Relaxed structures from a DFT study of Pt on Rh's site at the 1/2⟨110⟩ 60° dislocation in Rh (Fm-3m)

They can include metastable forms and reference structures, such as a clean host or a free molecule. Learned potentials proposed many of the starting structures, and made any amorphous part.

The defect in the dipole's cell (PtRh629), relaxed in PBEsol with the first 426 atoms held:
630
Lattice="40.6923 0 -0.6684 1.2043 26.2167 0.6924 0 0 8.0214" pbc="T T T"
Rh 39.639 9.877 -0.299
Rh 22.783 5.244 -0.15
Rh 38.204 7.618 -0.202
Rh 35.098 9.699 -0.171
Rh 36.579 11.949 -0.233
Rh 33.527 14.043 -0.163
Rh 33.828 0.95 -0.06
Rh 30.61 3.037 -0.112
Rh 35.337 3.162 -0.056
Rh 27.461 5.187 -0.125
Rh 32.133 5.243 -0.098
Rh 36.815 5.379 -0.078
Rh 24.398 7.395 -0.107
Rh 29.011 7.377 -0.102
Rh 19.806 7.525 -0.113
Rh 33.62 7.463 -0.122
Rh 25.966 9.565 -0.075
Rh 30.534 9.587 -0.102
Rh 21.406 9.667 -0.066
Rh 32.038 11.811 -0.119
Rh 38.6 1.124 0.007
Rh 40.088 3.338 0.003
Rh 2.021 7.829 0.24
Rh 33.509 24.956 0.602
Rh 0.868 5.543 0.703
Rh 35.343 20.712 0.672
Rh 36.815 22.917 0.705
Rh 38.303 25.131 0.701
Rh 2.701 1.299 0.774
Rh 40.088 20.876 0.786
Rh 41.566 23.092 0.764
Rh 7.524 1.367 0.937
Rh 4.237 3.482 0.891
Rh 40.325 14.306 0.942
Rh 38.699 18.637 0.91
Rh 12.33 1.321 1.006
Rh 9.119 3.534 1.036
Rh 40.47 7.722 1.049
Rh 38.845 12.043 1.031
Rh 37.264 16.377 1.008
Rh 13.991 3.427 1.091
Rh 5.761 5.64 1.101
Rh 37.373 9.78 1.11
Rh 35.793 14.118 1.095
Rh 34.191 18.426 1.138
Rh 31.446 0.884 1.229
Rh 28.246 3.013 1.191
Rh 25.124 5.201 1.198
Rh 29.797 5.202 1.227
Rh 20.435 5.313 1.179
Rh 34.471 5.305 1.249
Rh 15.682 5.508 1.171
Rh 10.679 5.668 1.161
Rh 22.096 7.448 1.227
Rh 26.704 7.371 1.234
Rh 31.317 7.41 1.23
Rh 35.918 7.533 1.186
Rh 17.535 7.624 1.223
Rh 13.092 7.872 1.235
Rh 32.817 9.634 1.207
Rh 34.31 11.87 1.167
Rh 32.747 16.215 1.195
Rh 36.211 1.033 1.312
Rh 32.972 3.09 1.255
Rh 37.709 3.246 1.306
Rh 39.172 5.462 1.281
Rh 8.712 7.89 1.279
Rh 23.683 9.601 1.267
Rh 28.251 9.561 1.252
Rh 19.139 9.757 1.275
Rh 14.644 9.988 1.295
Rh 10.167 10.113 1.344
Rh 29.769 11.771 1.255
Rh 16.198 12.118 1.341
Rh 4.257 7.856 1.431
Rh 5.706 10.07 1.444
Rh 7.198 12.293 1.428
Rh 11.697 12.292 1.371
Rh 13.247 14.443 1.402
Rh 8.709 14.504 1.432
Rh 2.382 25.305 1.436
Rh 2.685 12.212 1.54
Rh 4.172 14.444 1.496
Rh 1.112 16.556 1.548
Rh 5.676 16.668 1.478
Rh 10.244 16.691 1.451
Rh 2.59 18.792 1.498
Rh 7.199 18.879 1.478
Rh 11.812 18.861 1.483
Rh 4.077 21.012 1.474
Rh 8.749 21.069 1.501
Rh 5.6 23.218 1.488
Rh 7.151 25.407 1.544
Rh 1.209 9.975 1.613
Rh 10.326 23.24 1.551
Rh 11.919 25.398 1.622
Rh 34.413 22.821 1.972
Rh 35.906 25.035 1.999
Rh 0.304 1.219 2.051
Rh 1.797 3.434 2.077
Rh 37.731 20.793 2.1
Rh 39.194 23.009 2.075
Rh 40.692 25.222 2.07
Rh 5.11 1.342 2.204
Rh 40.986 18.722 2.196
Rh 9.931 1.367 2.315
Rh 6.673 3.512 2.323
Rh 3.327 5.594 2.303
Rh 41.111 12.137 2.288
Rh 39.531 16.474 2.272
Rh 36.434 18.532 2.334
Rh 11.568 3.517 2.406
Rh 39.639 9.877 2.374
Rh 36.579 11.949 2.441
Rh 38.059 14.212 2.351
Rh 35.003 16.28 2.438
Rh 22.783 5.244 2.524
Rh 27.461 5.187 2.549
Rh 18.073 5.403 2.511
Rh 13.223 5.612 2.504
Rh 8.193 5.663 2.482
Rh 38.204 7.618 2.472
Rh 35.098 9.699 2.502
Rh 33.527 14.043 2.511
Rh 33.828 0.95 2.613
Rh 30.61 3.037 2.562
Rh 35.337 3.162 2.617
Rh 32.133 5.243 2.576
Rh 36.815 5.379 2.596
Rh 24.398 7.395 2.567
Rh 29.011 7.377 2.572
Rh 19.806 7.525 2.561
Rh 33.62 7.463 2.552
Rh 15.296 7.746 2.563
Rh 10.905 7.923 2.589
Rh 25.966 9.565 2.599
Rh 30.534 9.587 2.572
Rh 21.406 9.667 2.608
Rh 16.886 9.868 2.619
Rh 32.038 11.811 2.554
Rh 38.6 1.124 2.681
Rh 40.088 3.338 2.677
Rh 6.492 7.859 2.666
Rh 7.936 10.096 2.723
Rh 12.404 10.082 2.652
Rh 13.949 12.223 2.691
Rh 9.446 12.31 2.731
Rh 4.946 12.263 2.812
Rh 6.442 14.485 2.795
Rh 10.978 14.492 2.751
Rh 3.393 16.621 2.843
Rh 7.96 16.694 2.798
Rh 12.528 16.655 2.783
Rh 4.893 18.845 2.82
Rh 9.506 18.885 2.816
Rh 1.739 20.95 2.801
Rh 6.413 21.054 2.822
Rh 3.238 23.165 2.794
Rh 4.764 25.371 2.82
Rh 2.021 7.829 2.913
Rh 3.464 10.04 2.855
Rh 1.901 14.385 2.884
Rh 11.086 21.055 2.852
Rh 7.963 23.243 2.859
Rh 9.538 25.418 2.928
Rh 35.343 20.712 3.346
Rh 33.509 24.956 3.276
Rh 2.701 1.299 3.447
Rh 0.868 5.543 3.376
Rh 36.815 22.917 3.379
Rh 41.566 23.092 3.438
Rh 38.303 25.131 3.375
Rh 40.088 20.876 3.459
Rh 7.524 1.367 3.611
Rh 4.237 3.482 3.565
Rh 40.325 14.306 3.616
Rh 38.699 18.637 3.584
Rh 12.33 1.321 3.679
Rh 9.119 3.534 3.71
Rh 40.47 7.722 3.722
Rh 38.845 12.043 3.705
Rh 37.264 16.377 3.682
Rh 13.991 3.427 3.765
Rh 15.682 5.508 3.845
Rh 5.761 5.64 3.775
Rh 10.679 5.668 3.835
Rh 37.373 9.78 3.784
Rh 34.31 11.87 3.84
Rh 35.793 14.118 3.769
Rh 34.191 18.426 3.811
Rh 31.446 0.884 3.903
Rh 28.247 3.013 3.864
Rh 32.972 3.09 3.929
Rh 25.124 5.201 3.871
Rh 29.797 5.202 3.901
Rh 20.435 5.313 3.852
Rh 34.471 5.305 3.923
Rh 22.096 7.448 3.901
Rh 26.704 7.371 3.908
Rh 31.317 7.41 3.904
Rh 35.918 7.533 3.86
Rh 17.535 7.624 3.897
Rh 13.092 7.872 3.909
Rh 23.683 9.601 3.941
Rh 28.251 9.561 3.926
Rh 32.817 9.634 3.881
Rh 19.139 9.757 3.949
Rh 29.769 11.771 3.929
Rh 32.747 16.215 3.869
Rh 36.211 1.033 3.985
Rh 37.709 3.246 3.98
Rh 39.172 5.462 3.955
Rh 8.712 7.89 3.953
Rh 14.644 9.988 3.969
Rh 10.167 10.113 4.018
Rh 16.198 12.118 4.015
Rh 11.697 12.292 4.044
Rh 4.257 7.856 4.105
Rh 5.706 10.07 4.117
Rh 7.198 12.293 4.102
Rh 13.247 14.443 4.076
Rh 8.709 14.504 4.106
Rh 10.244 16.691 4.125
Rh 4.077 21.012 4.148
Rh 2.382 25.305 4.11
Rh 2.685 12.212 4.213
Rh 4.172 14.444 4.17
Rh 1.112 16.556 4.222
Rh 5.676 16.668 4.152
Rh 2.59 18.792 4.172
Rh 7.199 18.879 4.152
Rh 11.812 18.861 4.156
Rh 8.749 21.069 4.175
Rh 5.6 23.218 4.161
Rh 10.326 23.24 4.225
Rh 7.151 25.407 4.217
Rh 1.209 9.975 4.286
Rh 11.919 25.398 4.295
Rh 34.413 22.821 4.646
Rh 0.304 1.219 4.725
Rh 39.194 23.009 4.749
Rh 35.906 25.035 4.672
Rh 40.692 25.222 4.744
Rh 1.797 3.434 4.751
Rh 37.731 20.793 4.774
Rh 5.11 1.342 4.877
Rh 39.531 16.474 4.946
Rh 40.986 18.722 4.87
Rh 9.931 1.367 4.989
Rh 6.672 3.512 4.996
Rh 3.327 5.594 4.977
Rh 39.639 9.877 5.048
Rh 41.111 12.137 4.962
Rh 38.059 14.212 5.025
Rh 36.434 18.532 5.008
Rh 11.568 3.517 5.079
Rh 38.204 7.618 5.146
Rh 36.579 11.949 5.114
Rh 35.003 16.28 5.112
Rh 30.61 3.037 5.236
Rh 22.783 5.244 5.198
Rh 27.461 5.187 5.223
Rh 32.133 5.243 5.25
Rh 18.073 5.403 5.184
Rh 13.223 5.612 5.177
Rh 8.193 5.663 5.156
Rh 24.398 7.395 5.241
Rh 29.011 7.377 5.246
Rh 19.806 7.525 5.234
Rh 33.62 7.463 5.226
Rh 15.296 7.746 5.237
Rh 30.534 9.587 5.246
Rh 35.098 9.699 5.176
Rh 32.038 11.811 5.228
Rh 33.527 14.043 5.185
Rh 33.828 0.95 5.287
Rh 35.337 3.162 5.291
Rh 40.088 3.338 5.35
Rh 36.815 5.379 5.27
Rh 6.492 7.859 5.34
Rh 10.905 7.923 5.263
Rh 25.966 9.565 5.272
Rh 21.406 9.667 5.282
Rh 16.886 9.868 5.293
Rh 12.404 10.082 5.325
Rh 38.6 1.124 5.354
Rh 7.936 10.096 5.397
Rh 13.949 12.223 5.365
Rh 9.446 12.31 5.404
Rh 10.978 14.492 5.425
Rh 3.464 10.04 5.529
Rh 4.946 12.263 5.486
Rh 6.442 14.485 5.469
Rh 3.393 16.621 5.517
Rh 7.96 16.694 5.472
Rh 12.528 16.655 5.456
Rh 4.893 18.845 5.494
Rh 9.506 18.885 5.49
Rh 1.739 20.95 5.475
Rh 6.413 21.054 5.496
Rh 11.086 21.055 5.526
Rh 3.238 23.165 5.468
Rh 7.963 23.243 5.533
Rh 4.764 25.371 5.494
Rh 2.021 7.829 5.587
Rh 1.901 14.385 5.557
Rh 9.538 25.418 5.602
Rh 33.509 24.956 5.95
Rh 0.868 5.543 6.05
Rh 35.343 20.712 6.02
Rh 38.303 25.131 6.049
Rh 2.701 1.299 6.121
Rh 40.088 20.876 6.133
Rh 36.815 22.917 6.052
Rh 41.566 23.092 6.112
Rh 4.237 3.482 6.239
Rh 7.524 1.367 6.284
Rh 40.325 14.306 6.29
Rh 38.699 18.637 6.258
Rh 12.33 1.321 6.353
Rh 13.991 3.427 6.438
Rh 9.119 3.534 6.383
Rh 5.761 5.64 6.449
Rh 40.47 7.722 6.396
Rh 38.845 12.043 6.378
Rh 35.793 14.118 6.442
Rh 37.264 16.377 6.356
Rh 28.247 3.013 6.538
Rh 25.124 5.201 6.545
Rh 20.435 5.313 6.526
Rh 15.682 5.508 6.518
Rh 10.679 5.668 6.509
Rh 35.918 7.533 6.533
Rh 37.373 9.78 6.457
Rh 34.31 11.87 6.514
Rh 32.747 16.215 6.543
Rh 34.191 18.426 6.485
Rh 31.446 0.884 6.576
Rh 32.972 3.09 6.603
Rh 29.797 5.202 6.575
Rh 34.471 5.305 6.596
Rh 39.172 5.462 6.629
Rh 22.096 7.448 6.574
Rh 26.704 7.371 6.581
Rh 31.317 7.41 6.577
Rh 17.535 7.624 6.571
Rh 8.712 7.89 6.627
Rh 13.092 7.872 6.583
Rh 23.683 9.601 6.614
Rh 28.251 9.561 6.599
Rh 32.817 9.634 6.554
Rh 19.139 9.757 6.622
Rh 14.644 9.988 6.643
Rh 29.769 11.771 6.602
Rh 36.211 1.033 6.659
Rh 37.709 3.246 6.654
Rh 10.167 10.113 6.691
Rh 16.198 12.118 6.689
Rh 11.697 12.292 6.718
Rh 4.257 7.856 6.778
Rh 5.706 10.071 6.791
Rh 7.198 12.293 6.775
Rh 4.172 14.444 6.843
Rh 13.247 14.443 6.75
Rh 8.709 14.504 6.78
Rh 5.676 16.668 6.826
Rh 10.244 16.691 6.799
Rh 2.59 18.792 6.846
Rh 7.199 18.879 6.826
Rh 11.812 18.861 6.83
Rh 4.077 21.012 6.821
Rh 8.749 21.069 6.848
Rh 5.6 23.218 6.835
Rh 2.382 25.305 6.784
Rh 2.685 12.212 6.887
Rh 1.112 16.556 6.895
Rh 10.326 23.24 6.898
Rh 7.151 25.407 6.891
Rh 1.209 9.975 6.96
Rh 11.919 25.398 6.969
Rh 34.413 22.821 7.319
Rh 35.906 25.035 7.346
Rh 0.304 1.219 7.398
Rh 1.797 3.434 7.424
Rh 37.731 20.793 7.447
Rh 39.194 23.009 7.422
Rh 40.692 25.222 7.417
Rh 40.986 18.722 7.544
Rh 5.11 1.342 7.551
Rh 41.111 12.137 7.635
Rh 39.531 16.474 7.62
Rh 9.931 1.367 7.662
Rh 6.672 3.512 7.67
Rh 3.327 5.594 7.651
Rh 38.059 14.212 7.698
Rh 36.434 18.532 7.681
Rh 11.568 3.517 7.753
Rh 8.193 5.663 7.829
Rh 35.003 16.28 7.785
Rh 18.073 5.403 7.858
Rh 13.223 5.612 7.851
Rh 15.296 7.746 7.911
Rh 10.905 7.924 7.936
Rh 6.492 7.859 8.014
Rh 16.886 9.868 7.967
Rh 12.404 10.082 7.999
Rh 13.949 12.223 8.038
Rh 7.936 10.096 8.07
Rh 9.446 12.31 8.078
Rh 6.442 14.485 8.143
Rh 10.978 14.492 8.1
Rh 7.96 16.694 8.146
Rh 12.528 16.655 8.131
Rh 1.739 20.95 8.149
Rh 3.238 23.165 8.142
Rh 3.464 10.04 8.202
Rh 4.946 12.263 8.16
Rh 1.901 14.385 8.232
Rh 3.393 16.621 8.191
Rh 4.893 18.845 8.168
Rh 9.506 18.885 8.164
Rh 6.413 21.054 8.171
Rh 11.086 21.055 8.2
Rh 7.963 23.243 8.207
Rh 4.764 25.371 8.168
Rh 9.538 25.418 8.276
Rh 19.523 1.009 -0.282
Rh 29.059 0.85 -0.168
Rh 24.291 0.859 -0.244
Rh 25.885 3.016 -0.175
Rh 21.156 3.115 -0.21
Rh 27.502 11.751 -0.056
Rh 29.014 13.962 -0.051
Rh 22.964 11.812 -0.027
Rh 24.514 13.962 0.006
Rh 26.044 16.141 0.033
Rh 23.12 18.364 0.145
Rh 27.499 18.365 0.097
Rh 25.557 20.587 0.221
Rh 30.452 20.615 0.277
Rh 27.101 22.727 0.344
Rh 22.216 22.839 0.292
Rh 23.881 24.936 0.372
Rh 28.69 24.892 0.441
Rh 31.975 22.773 0.486
Rh 17.129 1.118 1.04
Rh 26.673 0.839 1.123
Rh 21.91 0.917 1.071
Rh 23.523 3.05 1.142
Rh 18.78 3.207 1.115
Rh 31.266 13.992 1.238
Rh 25.234 11.762 1.298
Rh 20.7 11.895 1.32
Rh 26.765 13.945 1.32
Rh 28.274 16.159 1.327
Rh 22.261 14.03 1.359
Rh 17.764 14.253 1.383
Rh 23.807 16.169 1.399
Rh 19.323 16.386 1.43
Rh 14.805 16.589 1.442
Rh 29.719 18.396 1.384
Rh 25.305 18.332 1.463
Rh 20.913 18.509 1.486
Rh 16.403 18.731 1.489
Rh 18.135 20.853 1.538
Rh 13.425 21.012 1.526
Rh 22.986 20.644 1.562
Rh 28.018 20.593 1.569
Rh 24.646 22.739 1.647
Rh 19.814 22.945 1.609
Rh 15.052 23.141 1.586
Rh 32.885 20.66 1.747
Rh 29.54 22.745 1.729
Rh 26.281 24.89 1.737
Rh 21.478 25.028 1.686
Rh 16.686 25.248 1.658
Rh 31.101 24.913 1.847
Rh 24.291 0.858 2.429
Rh 19.523 1.009 2.391
Rh 14.731 1.227 2.363
Rh 16.392 3.314 2.441
Rh 29.059 0.849 2.506
Rh 25.885 3.016 2.499
Rh 21.156 3.115 2.464
Rh 22.964 11.812 2.647
Rh 27.502 11.751 2.618
Rh 29.014 13.962 2.622
Rh 30.506 16.184 2.607
Rh 31.954 18.399 2.62
Rh 18.446 12.001 2.667
Rh 24.514 13.962 2.68
Rh 20.012 14.137 2.709
Rh 15.51 14.36 2.73
Rh 26.044 16.14 2.707
Rh 21.565 16.265 2.754
Rh 17.071 16.498 2.775
Rh 23.118 18.377 2.812
Rh 27.499 18.366 2.772
Rh 18.674 18.631 2.826
Rh 14.114 18.809 2.823
Rh 25.535 20.588 2.89
Rh 30.448 20.614 2.95
Rh 20.524 20.749 2.878
Rh 15.776 20.943 2.871
Rh 17.428 23.051 2.935
Rh 12.687 23.206 2.908
Rh 27.094 22.722 3.017
Rh 22.219 22.83 2.959
Rh 23.882 24.934 3.046
Rh 19.078 25.142 3.009
Rh 14.3 25.339 2.979
Rh 28.687 24.89 3.115
Rh 31.974 22.772 3.159
Rh 21.91 0.918 3.745
Rh 17.13 1.118 3.714
Rh 26.673 0.838 3.796
Rh 23.523 3.05 3.816
Rh 18.78 3.206 3.789
Rh 31.266 13.992 3.912
Rh 25.234 11.762 3.972
Rh 20.7 11.895 3.994
Rh 26.765 13.945 3.993
Rh 22.261 14.031 4.033
Rh 28.274 16.159 4.001
Rh 17.764 14.253 4.057
Rh 23.807 16.171 4.073
Rh 19.323 16.386 4.104
Rh 14.805 16.589 4.116
Rh 25.306 18.331 4.133
Rh 29.719 18.395 4.058
Rh 20.913 18.508 4.158
Rh 16.403 18.731 4.162
Rh 22.985 20.638 4.202
Rh 28.019 20.593 4.245
Rh 18.135 20.853 4.213
Rh 13.425 21.012 4.2
Rh 24.645 22.736 4.322
Rh 19.815 22.945 4.281
Rh 15.053 23.141 4.26
Rh 16.686 25.248 4.332
Rh 32.885 20.66 4.421
Rh 29.542 22.745 4.403
Rh 26.28 24.889 4.411
Rh 21.478 25.03 4.36
Rh 31.101 24.913 4.521
Rh 14.731 1.227 5.037
Rh 24.291 0.859 5.103
Rh 19.522 1.01 5.065
Rh 21.156 3.115 5.138
Rh 16.392 3.314 5.115
Rh 29.059 0.85 5.18
Rh 25.885 3.016 5.173
Rh 22.964 11.812 5.321
Rh 27.502 11.751 5.292
Rh 18.446 12.001 5.34
Rh 29.014 13.962 5.296
Rh 30.506 16.184 5.28
Rh 31.954 18.399 5.294
Rh 24.514 13.962 5.353
Rh 20.012 14.136 5.382
Rh 15.51 14.359 5.404
Rh 26.044 16.141 5.38
Rh 21.565 16.262 5.428
Rh 17.071 16.498 5.448
Rh 27.499 18.364 5.445
Rh 23.119 18.368 5.481
Rh 18.673 18.63 5.499
Rh 14.113 18.808 5.497
Rh 20.504 20.745 5.547
Rh 15.772 20.943 5.544
Rh 25.558 20.586 5.56
Rh 30.452 20.614 5.624
Rh 22.213 22.841 5.626
Rh 17.427 23.051 5.609
Rh 12.687 23.206 5.582
Rh 27.103 22.725 5.691
Rh 23.88 24.935 5.72
Rh 19.078 25.141 5.682
Rh 14.3 25.339 5.653
Rh 31.975 22.773 5.833
Rh 28.69 24.892 5.789
Rh 21.909 0.918 6.419
Rh 17.129 1.117 6.388
Rh 26.672 0.838 6.47
Rh 23.523 3.05 6.49
Rh 18.78 3.206 6.462
Rh 25.234 11.763 6.646
Rh 31.266 13.992 6.586
Rh 20.7 11.895 6.667
Rh 26.765 13.945 6.667
Rh 22.261 14.03 6.707
Rh 17.765 14.254 6.731
Rh 23.806 16.168 6.746
Rh 28.275 16.159 6.675
Rh 29.719 18.395 6.731
Rh 19.324 16.387 6.778
Rh 14.804 16.589 6.79
Rh 25.304 18.333 6.809
Rh 20.912 18.506 6.833
Rh 16.402 18.731 6.836
Pt 22.986 20.643 6.892
Rh 28.026 20.592 6.918
Rh 18.129 20.853 6.886
Rh 13.426 21.012 6.874
Rh 15.053 23.141 6.934
Rh 24.669 22.755 6.997
Rh 19.814 22.945 6.955
Rh 21.476 25.031 7.034
Rh 16.685 25.248 7.006
Rh 32.884 20.66 7.095
Rh 29.543 22.745 7.077
Rh 26.282 24.891 7.084
Rh 31.102 24.914 7.195
Rh 14.731 1.227 7.71
Rh 16.391 3.314 7.789
Rh 18.446 12.001 8.014
Rh 30.506 16.184 7.955
Rh 31.954 18.399 7.968
Rh 20.012 14.136 8.056
Rh 15.51 14.36 8.078
Rh 21.564 16.261 8.102
Rh 17.071 16.498 8.122
Rh 18.673 18.631 8.173
Rh 14.113 18.808 8.171
Rh 20.505 20.747 8.23
Rh 15.772 20.943 8.219
Rh 17.427 23.051 8.283
Rh 12.687 23.206 8.256
Rh 14.3 25.339 8.327
Rh 19.078 25.141 8.357
